Relaxed point defects in PbMg39O40 (P-1)

Each is one defect in a periodic cell, named by the atoms that it adds and removes. Nearby atoms may have rearranged, and its site needn't be the most stable one. Unless it was free, the lattice is the bulk crystal's, which may come from another functional.

Pb in place of one O atom (Mg39O39Pb2, charge -4), loosely relaxed in r2SCAN:
80
Lattice="3.7947 -1.8976 8.4844 9.4863 0.0001 -0.0001 0.0001 9.4876 0.0005" pbc="T T T"
Mg 5.473 1.974 0.012
Mg 4.741 4.745 0.023
O 9.428 4.739 0.035
O 2.953 5.64 0.046
O 5.677 6.573 0.003
Mg 2.631 0.874 0.052
O 7.185 1.29 0.076
O 1.05 2.353 0.067
Mg 8.52 2.854 0.072
Mg 6.86 8.687 0.056
Pb 9.466 -0.036 1.757
Mg 4.734 0.026 2.105
Mg 7.345 1.174 2.107
Mg 1.087 2.131 2.093
Mg 9.481 4.716 2.106
O 7.539 5.618 2.127
O 0.992 6.444 2.109
Mg 5.687 6.625 2.126
Mg 8.439 7.3 2.087
Mg 2.113 8.31 2.069
O 6.443 8.515 2.104
O 3.019 1.029 2.161
O 5.598 2.01 2.22
Mg 3.805 2.901 2.196
O 8.423 3.026 2.173
O 1.962 3.827 2.177
Mg 6.57 3.859 2.18
O 4.736 4.754 2.157
Mg 2.865 5.628 2.151
O 3.855 7.511 2.204
O 2.68 5.577 4.139
O 5.9 6.646 4.11
Mg 2.83 0.935 4.25
Mg 8.521 2.842 4.216
O 9.45 4.703 4.24
Mg 10.431 6.624 4.218
Mg 6.696 8.535 4.175
O 4.752 0.017 4.29
Mg 9.467 -0.002 4.296
O 7.512 1.02 4.273
O 10.441 1.948 4.292
Mg 5.651 1.983 4.285
O 3.773 2.855 4.307
O 6.625 3.816 4.284
Mg 11.366 3.78 4.26
Mg 7.61 5.646 4.252
O 8.561 7.511 4.287
Mg 3.852 7.595 4.254
O 1.977 8.494 4.362
Mg 4.689 4.905 4.499
O 4.158 6.517 5.766
O 6.799 -0.919 6.281
O 9.424 0.066 6.313
Mg 7.594 0.964 6.348
O 5.776 1.905 6.337
O 11.306 3.754 6.328
O 7.65 5.623 6.336
O 10.31 6.587 6.335
Mg 11.171 -0.838 6.411
Mg 4.929 0.172 6.359
O 12.274 1.041 6.367
Mg 10.41 1.928 6.369
Mg 3.764 2.815 6.425
O 8.535 2.841 6.353
Mg 6.682 3.759 6.388
Mg 9.464 4.719 6.358
Mg 12.127 5.585 6.386
Mg 5.924 6.631 6.422
Mg 8.543 7.562 6.386
O 4.865 4.397 6.505
Pb 3.777 -1.687 7.595
O 12.186 5.352 8.411
O 8.511 -1.879 8.479
O 7.575 1.018 8.481
O 10.341 1.962 8.481
Mg 5.751 2.062 8.479
Mg 11.312 3.685 8.471
Mg 4.702 4.78 8.475
Mg 7.761 5.63 8.482
O 6.035 6.351 8.473

Pb in place of one O atom (Mg39O39Pb2, charge +3, atomic moments summing to 0.7 μB), loosely relaxed in r2SCAN:
80
Lattice="3.7947 -1.8976 8.4844 9.4863 0.0001 -0.0001 0.0001 9.4876 0.0005" pbc="T T T"
O 3.767 2.84 0.024
Pb 9.484 -0.003 0.146
Mg 8.391 7.268 1.943
Mg 2.224 8.323 1.924
Mg 4.76 -0.032 2.095
O 2.748 0.867 2.087
Mg 7.355 1.053 2.084
O 5.6 1.908 2.091
Mg 1.067 2.105 2.084
O 8.564 2.765 2.074
Mg 3.798 2.865 2.104
O 1.929 3.847 2.1
Mg 6.56 3.799 2.064
O 4.741 4.722 2.088
Mg 9.524 4.744 2.059
Mg 2.909 5.635 2.09
O 7.556 5.567 2.083
O 0.982 6.609 2.052
Mg 5.686 6.572 2.089
O 3.925 7.51 2.079
O 6.737 8.534 2.077
Pb 9.632 -0.366 3.293
Mg 8.437 3.116 4.057
O 4.725 -0.021 4.198
Mg 2.866 0.942 4.216
O 7.398 1.034 4.207
Mg 5.609 1.923 4.227
O 10.502 2.049 4.237
O 3.787 2.837 4.208
Mg 1.951 3.824 4.233
O 6.606 3.82 4.188
Mg 4.745 4.737 4.216
O 9.499 4.758 4.177
O 2.88 5.666 4.215
Mg 7.547 5.675 4.221
Mg 10.5 6.521 4.236
O 5.714 6.631 4.213
O 8.503 7.444 4.177
Mg 3.868 7.531 4.216
O 2.028 8.414 4.194
Mg 6.61 8.535 4.22
Mg 9.064 1.133 5.093
O 8.569 2.702 6.234
O 6.616 -0.974 6.344
Mg 11.32 -0.953 6.328
Mg 4.695 -0.001 6.312
O 2.839 0.922 6.341
O 5.638 1.924 6.339
Mg 3.827 2.865 6.327
Mg 6.636 3.783 6.306
O 11.413 3.804 6.336
O 4.76 4.738 6.329
Mg 9.517 4.734 6.306
O 7.637 5.636 6.294
Mg 2.858 5.657 6.326
Mg 5.742 6.594 6.316
O 10.445 6.631 6.323
O 3.795 7.57 6.321
Mg 8.546 7.573 6.332
O 9.442 -0.034 6.467
Mg 10.66 2.005 6.52
Mg 7.286 0.9 6.565
O 4.842 0.17 8.441
Mg 11.359 3.737 8.438
O 6.683 3.753 8.42
Mg 4.789 4.668 8.401
O 9.501 4.687 8.423
O 12.259 5.51 8.418
Mg 7.689 5.607 8.376
O 5.883 6.503 8.402
Mg 10.379 6.616 8.424
Mg 6.682 -0.993 8.47
O 11.208 -0.873 8.463
Mg 9.409 0.009 8.466
Mg 12.34 0.965 8.469
O 10.437 1.901 8.48
Mg 5.686 1.972 8.473
O 3.786 2.836 8.462
Mg 8.538 2.818 8.458
O 8.529 7.549 8.479

Pb in place of one O atom (Mg39O39Pb2, charge +1, atomic moments summing to 0.7 μB), loosely relaxed in r2SCAN:
80
Lattice="3.7947 -1.8976 8.4844 9.4863 0.0001 -0.0001 0.0001 9.4876 0.0005" pbc="T T T"
Mg 2.898 0.957 -0.001
Mg 5.614 1.941 0.007
O 3.787 2.868 0.004
O 4.741 9.463 0.006
Mg 8.416 7.271 2.047
Mg 2.184 8.273 2.022
Mg 4.752 -0.006 2.113
O 2.901 0.946 2.091
Mg 7.353 1.152 2.107
O 5.622 1.95 2.132
Mg 1.03 2.198 2.075
Mg 3.806 2.853 2.131
O 8.488 2.973 2.101
O 1.957 3.835 2.129
Mg 6.606 3.836 2.125
O 4.745 4.729 2.121
Mg 9.491 4.736 2.115
Mg 2.884 5.612 2.123
O 7.532 5.617 2.125
O 1.02 6.474 2.083
Mg 5.687 6.597 2.117
O 3.898 7.503 2.121
O 6.603 8.514 2.098
Pb 9.543 -0.046 2.31
O 4.746 -0.001 4.214
Mg 2.81 0.927 4.211
O 3.78 2.843 4.245
Mg 8.529 2.853 4.241
O 6.628 3.795 4.241
Mg 4.745 4.732 4.241
O 9.493 4.741 4.231
O 2.859 5.674 4.236
O 5.713 6.619 4.231
Mg 10.431 6.657 4.219
Mg 3.833 7.561 4.202
Mg 6.647 8.531 4.223
O 7.517 0.98 4.329
Mg 5.653 1.93 4.263
O 10.434 1.929 4.326
Mg 11.387 3.797 4.262
Mg 7.598 5.654 4.261
O 8.51 7.558 4.336
O 1.932 8.511 4.297
Mg 9.36 0.071 4.663
O 3.812 7.575 6.198
Mg 11.312 -0.923 6.335
Mg 4.78 0.092 6.279
O 5.679 1.94 6.339
Mg 3.784 2.84 6.346
Mg 6.652 3.784 6.337
O 11.371 3.768 6.335
O 4.743 4.748 6.348
Mg 9.491 4.722 6.332
O 7.628 5.646 6.335
Mg 12.286 5.595 6.291
Mg 5.797 6.579 6.29
O 6.618 -0.956 6.374
O 12.325 0.927 6.363
Mg 7.521 0.988 6.418
Mg 10.434 1.938 6.393
O 8.53 2.84 6.364
O 10.449 6.638 6.37
Mg 8.518 7.539 6.41
O 9.434 0.014 6.501
Pb 3.806 7.59 8.268
O 11.197 -0.85 8.436
O 4.844 0.195 8.401
Mg 5.724 1.971 8.438
Mg 11.338 3.721 8.425
O 12.232 5.49 8.394
Mg 7.677 5.612 8.422
O 5.901 6.508 8.393
Mg 12.308 1.007 8.469
O 10.41 1.913 8.475
O 3.788 2.839 8.46
Mg 8.537 2.84 8.471
O 6.671 3.769 8.459
Mg 4.767 4.664 8.453
O 9.487 4.709 8.464
Mg 10.387 6.615 8.479

Pb in place of one O atom (Mg39O39Pb2, charge -1, atomic moments summing to 0.8 μB), loosely relaxed in r2SCAN:
80
Lattice="3.7947 -1.8976 8.4844 9.4863 0.0001 -0.0001 0.0001 9.4876 0.0005" pbc="T T T"
Mg 2.874 0.96 0.009
Mg 5.594 1.963 0.012
O 3.798 2.896 0.007
Mg 8.528 2.889 0.018
O 6.609 3.834 0.001
Mg 6.599 8.529 0.018
O 4.727 9.47 0.007
Mg 1.115 2.146 2.035
Mg 8.378 7.335 2.036
Mg 2.142 8.345 1.993
Mg 4.747 0.015 2.12
O 3.01 1.016 2.095
Mg 7.345 1.123 2.083
O 5.641 1.986 2.15
Mg 3.829 2.876 2.149
O 8.48 3.008 2.112
O 1.964 3.839 2.141
Mg 6.62 3.843 2.144
O 4.744 4.742 2.126
Mg 9.489 4.744 2.13
Mg 2.863 5.63 2.132
O 7.53 5.639 2.135
O 1.013 6.475 2.092
Mg 5.668 6.606 2.124
O 3.845 7.504 2.119
O 6.48 8.477 2.102
Pb 9.52 0.006 2.333
O 4.75 0.028 4.212
Mg 2.795 0.923 4.21
Mg 8.552 2.819 4.229
O 9.494 4.745 4.245
O 2.848 5.656 4.227
O 5.727 6.602 4.21
Mg 10.424 6.681 4.217
Mg 3.823 7.574 4.161
Mg 6.661 8.543 4.215
Mg 5.657 1.931 4.281
O 3.794 2.863 4.266
O 6.629 3.806 4.255
Mg 11.389 3.805 4.277
Mg 4.744 4.745 4.257
Mg 7.6 5.66 4.274
O 7.482 1.005 4.393
O 10.472 1.98 4.388
O 8.49 7.508 4.412
O 1.955 8.496 4.363
Mg 9.392 0.01 4.659
O 3.897 7.535 6.052
Mg 4.771 0.05 6.293
Mg 6.652 3.796 6.344
Mg 9.499 4.728 6.339
Mg 2.827 5.641 6.306
Mg 5.759 6.607 6.295
O 6.63 -0.946 6.388
Mg 11.363 -0.94 6.375
O 12.334 0.934 6.39
Mg 7.518 0.994 6.419
Mg 10.439 1.935 6.406
O 5.673 1.958 6.354
Mg 3.785 2.843 6.365
O 8.531 2.855 6.379
O 11.379 3.782 6.353
O 4.747 4.738 6.357
O 7.623 5.635 6.351
O 10.45 6.637 6.395
Mg 8.51 7.537 6.434
O 9.427 0.03 6.504
Pb 3.781 7.607 8.292
O 4.886 0.251 8.413
Mg 5.725 1.997 8.44
Mg 11.338 3.718 8.439
O 12.207 5.45 8.414
Mg 7.672 5.617 8.432
O 5.928 6.489 8.387
O 11.122 -0.8 8.467
O 3.789 2.846 8.473
Mg 8.535 2.854 8.474
O 6.669 3.773 8.471
Mg 4.745 4.698 8.472
O 9.472 4.708 8.471

Pb in place of one O atom (Mg39O39Pb2, charge -3, atomic moments summing to 0.6 μB), loosely relaxed in r2SCAN:
80
Lattice="3.7947 -1.8976 8.4844 9.4863 0.0001 -0.0001 0.0001 9.4876 0.0005" pbc="T T T"
Mg 2.744 0.929 0.01
Mg 5.51 1.979 0.012
Mg 8.518 2.906 0.04
Mg 6.707 8.592 0.016
O 7.22 1.251 0.085
O 1.047 2.328 0.06
Mg 2.111 8.29 1.91
Mg 8.411 7.321 1.965
Mg 4.734 0.013 2.106
O 3.014 1.02 2.095
Mg 7.349 1.148 2.086
Mg 1.088 2.155 2.059
O 8.459 3.029 2.14
Mg 6.605 3.845 2.148
O 4.745 4.74 2.123
Mg 9.496 4.738 2.114
Mg 2.869 5.623 2.131
O 7.55 5.63 2.11
O 1.02 6.456 2.074
Mg 5.686 6.608 2.11
O 3.843 7.498 2.128
O 6.455 8.48 2.08
Pb 9.494 -0.028 2.186
O 5.61 1.994 2.19
Mg 3.807 2.877 2.163
O 1.972 3.843 2.173
O 5.827 6.575 4.13
O 4.733 0.001 4.236
Mg 2.773 0.899 4.207
Mg 8.547 2.802 4.217
O 9.486 4.732 4.235
O 2.796 5.604 4.17
Mg 10.436 6.68 4.223
Mg 3.809 7.572 4.151
Mg 6.689 8.518 4.188
Mg 5.643 1.923 4.278
O 3.789 2.85 4.265
O 6.633 3.795 4.251
Mg 11.387 3.798 4.269
Mg 4.741 4.78 4.286
Mg 7.623 5.651 4.25
O 7.466 1.008 4.364
O 10.468 1.99 4.375
O 8.512 7.486 4.424
O 11.463 8.482 4.478
Mg 9.458 -0.06 4.557
O 4.044 7.076 5.892
Mg 4.786 0.04 6.329
O 5.688 1.915 6.348
Mg 6.661 3.766 6.334
O 11.363 3.782 6.338
Mg 9.503 4.733 6.332
Mg 2.829 5.63 6.313
O 7.639 5.605 6.34
Mg 5.811 6.551 6.319
O 6.671 -0.946 6.361
Mg 7.53 0.966 6.387
O 12.316 0.985 6.38
Mg 10.433 1.933 6.391
Mg 3.788 2.824 6.363
O 8.533 2.845 6.363
O 4.796 4.595 6.355
O 10.394 6.613 6.391
Mg 8.51 7.531 6.431
Mg 11.292 -0.911 6.474
O 9.419 0.043 6.453
Pb 3.765 -1.717 8.082
Mg 5.744 2.044 8.45
Mg 11.337 3.718 8.425
Mg 4.728 4.723 8.437
O 12.243 5.402 8.386
Mg 7.715 5.607 8.431
O 5.964 6.361 8.381
O 7.575 1.009 8.482
O 10.376 1.974 8.477
Mg 8.541 2.853 8.469
O 13.259 2.872 8.469
O 6.712 3.749 8.474
O 9.485 4.702 8.467
O 8.501 7.58 8.482

Pb in place of one Mg atom (Mg38O40Pb2, charge +2), loosely relaxed in r2SCAN:
80
Lattice="3.7947 -1.8976 8.4844 9.4863 0.0001 -0.0001 0.0001 9.4876 0.0005" pbc="T T T"
O 9.381 4.809 0
O 2.889 5.767 0.004
O 5.681 6.644 0.003
Mg 0.94 6.66 0
Mg 3.856 7.595 -0.001
O 2.037 8.454 0
Pb 9.457 9.456 0.005
Mg 4.757 -0.003 2.122
O 2.827 0.961 2.1
O 5.69 1.905 2.129
O 8.558 2.841 2.102
Mg 6.633 3.805 2.13
O 4.724 4.741 2.107
O 7.573 5.688 2.135
O 0.949 6.639 2.108
Mg 5.699 6.642 2.137
O 3.815 7.591 2.132
O 6.658 8.542 2.11
Mg 7.55 0.965 2.172
Mg 10.427 1.888 2.244
Mg 3.839 2.829 2.181
O 1.895 3.805 2.244
Mg 9.432 4.772 2.188
Mg 2.876 5.739 2.198
Mg 8.509 7.55 2.195
Mg 1.938 8.518 2.174
O 9.477 -0.011 2.291
O 1.903 -0.948 4.239
O 4.746 0.008 4.202
Mg 2.845 0.949 4.24
O 7.583 0.955 4.239
Mg 5.695 1.908 4.193
O 3.79 2.849 4.242
Mg 8.533 2.851 4.249
O 6.641 3.804 4.221
Mg 4.745 4.749 4.23
O 2.841 5.685 4.243
Mg 7.59 5.692 4.24
O 5.707 6.636 4.231
Mg 3.808 7.584 4.194
Mg 6.645 8.537 4.23
Mg 9.48 -0.015 4.293
O 10.434 1.9 4.277
Mg 11.369 3.799 4.285
O 9.479 4.746 4.255
Mg 10.432 6.643 4.254
O 8.531 7.575 4.265
Mg 4.742 -0.009 6.235
O 5.698 1.915 6.234
O 3.8 7.582 6.197
Mg 11.345 -0.932 6.308
Mg 7.633 0.932 6.294
Mg 3.744 2.875 6.302
Mg 6.672 3.847 6.279
Mg 2.82 5.658 6.3
O 7.605 5.694 6.345
Mg 5.737 6.621 6.306
O 6.624 -0.937 6.379
O 9.481 0.001 6.351
O 2.869 0.945 6.38
Mg 10.423 1.902 6.356
O 8.516 2.846 6.373
O 11.363 3.792 6.353
O 4.746 4.741 6.376
Mg 9.483 4.75 6.353
O 10.452 6.646 6.373
Mg 8.545 7.58 6.353
Mg 6.727 -1.011 8.482
O 11.249 -0.884 8.481
O 4.769 0.05 8.48
Mg 9.486 0.004 8.481
O 7.698 0.905 8.48
Mg 12.231 0.992 8.482
Pb 5.722 1.939 8.48
O 10.429 1.924 8.482
Mg 8.614 2.869 8.483
Mg 11.32 3.801 8.484
O 12.269 5.584 8.483
Mg 10.369 6.628 8.484
O 8.545 7.581 8.482

One Pb vacancy (Mg78O80Pb, charge -2), relaxed in r2SCAN:
159
Lattice="-5.6916 -1.8976 8.4845 -3.7947 -7.59 -8.4849 9.4862 -9.4875 -0.0006" pbc="T T T"
Mg 3.854 -16.158 -6.427
O 1.879 -15.167 -6.351
O 4.744 -14.237 -6.363
Mg 2.852 -13.31 -6.363
O 0.949 -12.336 -6.361
Mg -0.959 -11.37 -6.373
Mg 1.902 -10.455 -6.368
O 0.021 -9.497 -6.361
Mg -1.978 -8.501 -6.438
Mg -2.878 -5.754 -6.43
O -3.804 -7.586 -6.222
Mg 4.749 -14.251 -4.253
Mg 0.95 -12.342 -4.254
O -0.958 -11.402 -4.264
Mg -2.861 -10.417 -4.264
O 1.921 -10.449 -4.266
Mg -0.015 -9.479 -4.322
O -1.907 -8.533 -4.255
O 0.956 -7.568 -4.272
Mg -0.972 -6.638 -4.264
O 3.778 -16.122 -4.229
Mg 1.903 -15.198 -4.243
O -0.001 -14.232 -4.239
O 2.846 -13.285 -4.241
O 5.696 -12.337 -4.248
Mg 3.811 -11.408 -4.243
O -4.751 -9.499 -4.222
Mg 2.846 -8.538 -4.243
Mg -3.816 -7.585 -4.236
O -2.842 -5.68 -4.228
Mg -1.897 -3.795 -4.242
O 0.008 -9.49 -2.351
Mg -0.968 -11.427 -2.169
Mg 1.942 -10.459 -2.168
Mg -1.944 -8.517 -2.172
Mg 0.963 -7.543 -2.171
Mg 0.925 -17.143 -2.059
Mg 3.767 -16.132 -2.125
O 1.902 -15.161 -2.137
Mg 0.007 -14.261 -2.114
O 4.743 -14.23 -2.127
O -1.904 -13.302 -2.143
Mg 2.86 -13.295 -2.127
Mg -3.801 -12.34 -2.129
O 0.948 -12.326 -2.121
Mg 5.717 -12.336 -2.121
O 3.819 -11.403 -2.143
O -2.835 -10.436 -2.116
O 6.649 -10.437 -2.118
Mg -4.775 -9.491 -2.117
Mg 4.769 -9.496 -2.102
O -6.648 -8.54 -2.12
O 2.834 -8.54 -2.115
O -3.821 -7.578 -2.141
O -0.948 -6.649 -2.116
Mg -2.859 -5.682 -2.13
O 1.9 -5.663 -2.141
Mg -0.009 -4.713 -2.115
O -1.904 -3.808 -2.135
O 1.017 -16.957 -0.002
Mg -0.904 -16.234 0.001
O -2.857 -15.167 -0.001
Mg 1.911 -15.185 -0.001
O 0.007 -14.246 -0.001
Mg -1.911 -13.362 -0.001
O 2.858 -13.309 0.001
Mg 0.972 -12.399 0
O -3.818 -12.348 -0.001
O 5.682 -12.347 0
O -1.054 -11.587 0.001
Mg -5.696 -11.398 -0.002
Mg 3.874 -11.409 0.004
O -7.468 -10.506 -0.002
Mg -2.909 -10.456 -0.003
O 2.1 -10.544 -0.001
Mg 6.745 -10.396 0.002
O -4.758 -9.493 -0.002
Pb 0 -9.487 0
O 4.758 -9.482 0.001
Mg -6.745 -8.579 -0.003
Mg 2.909 -8.519 0.002
O 7.468 -8.469 0.001
O -2.1 -8.43 0
Mg -3.874 -7.566 -0.005
Mg 5.695 -7.576 0.001
O 1.054 -7.388 -0.001
O -5.682 -6.628 -0.001
Mg -0.972 -6.576 0
O 3.817 -6.626 0
O -2.858 -5.665 -0.001
Mg 1.911 -5.612 0
Mg -4.743 -4.744 0
O -0.008 -4.728 0
Mg 4.743 -4.744 0
Mg -1.911 -3.79 0
O 2.857 -3.807 0
Mg 0.904 -2.741 -0.002
O -1.017 -2.018 0.002
O 1.904 -15.167 2.135
Mg 0.009 -14.262 2.115
O -1.901 -13.312 2.14
Mg 2.859 -13.292 2.129
O 0.948 -12.325 2.116
O 3.821 -11.396 2.14
O -2.835 -10.435 2.114
O 6.648 -10.434 2.12
Mg -4.769 -9.478 2.101
Mg 4.775 -9.484 2.117
O -6.649 -8.538 2.118
O 2.835 -8.539 2.115
O -3.819 -7.572 2.142
Mg -5.717 -6.639 2.121
O -0.949 -6.649 2.12
Mg 3.8 -6.634 2.128
Mg -2.86 -5.68 2.126
O 1.904 -5.673 2.142
O -4.743 -4.745 2.126
Mg -0.007 -4.714 2.113
O -1.902 -3.814 2.136
Mg -3.767 -2.843 2.124
O 0.945 -2.839 2.118
Mg -0.925 -1.832 2.058
Mg -0.963 -11.432 2.17
Mg 1.944 -10.458 2.172
Mg -1.943 -8.515 2.167
Mg 0.968 -7.548 2.168
O -0.008 -9.485 2.351
O 2.842 -13.294 4.228
Mg 3.816 -11.39 4.236
O 4.751 -9.476 4.221
Mg -3.811 -7.566 4.243
O -5.696 -6.638 4.247
O -2.846 -5.689 4.241
Mg 1.897 -5.692 4.242
O 0.001 -4.742 4.238
Mg -1.903 -3.777 4.243
O -3.778 -2.853 4.228
Mg -2.846 -0.949 4.242
Mg 0.972 -12.337 4.263
O -0.957 -11.407 4.271
O 1.907 -10.441 4.254
Mg 0.015 -9.496 4.321
Mg 2.861 -8.558 4.263
O -1.921 -8.526 4.266
O 0.958 -7.573 4.264
Mg -0.951 -6.633 4.253
Mg -4.749 -4.724 4.252
O 3.804 -11.389 6.221
O -1.879 -3.807 6.35
Mg 1.978 -10.474 6.438
O -0.021 -9.477 6.36
Mg -1.902 -8.52 6.367
O 2.85 -8.545 6.366
Mg 0.958 -7.605 6.372
O -0.949 -6.638 6.36
Mg -2.852 -5.664 6.362
O -4.744 -4.738 6.362
Mg -6.608 -3.733 6.429
Mg -3.854 -2.816 6.426
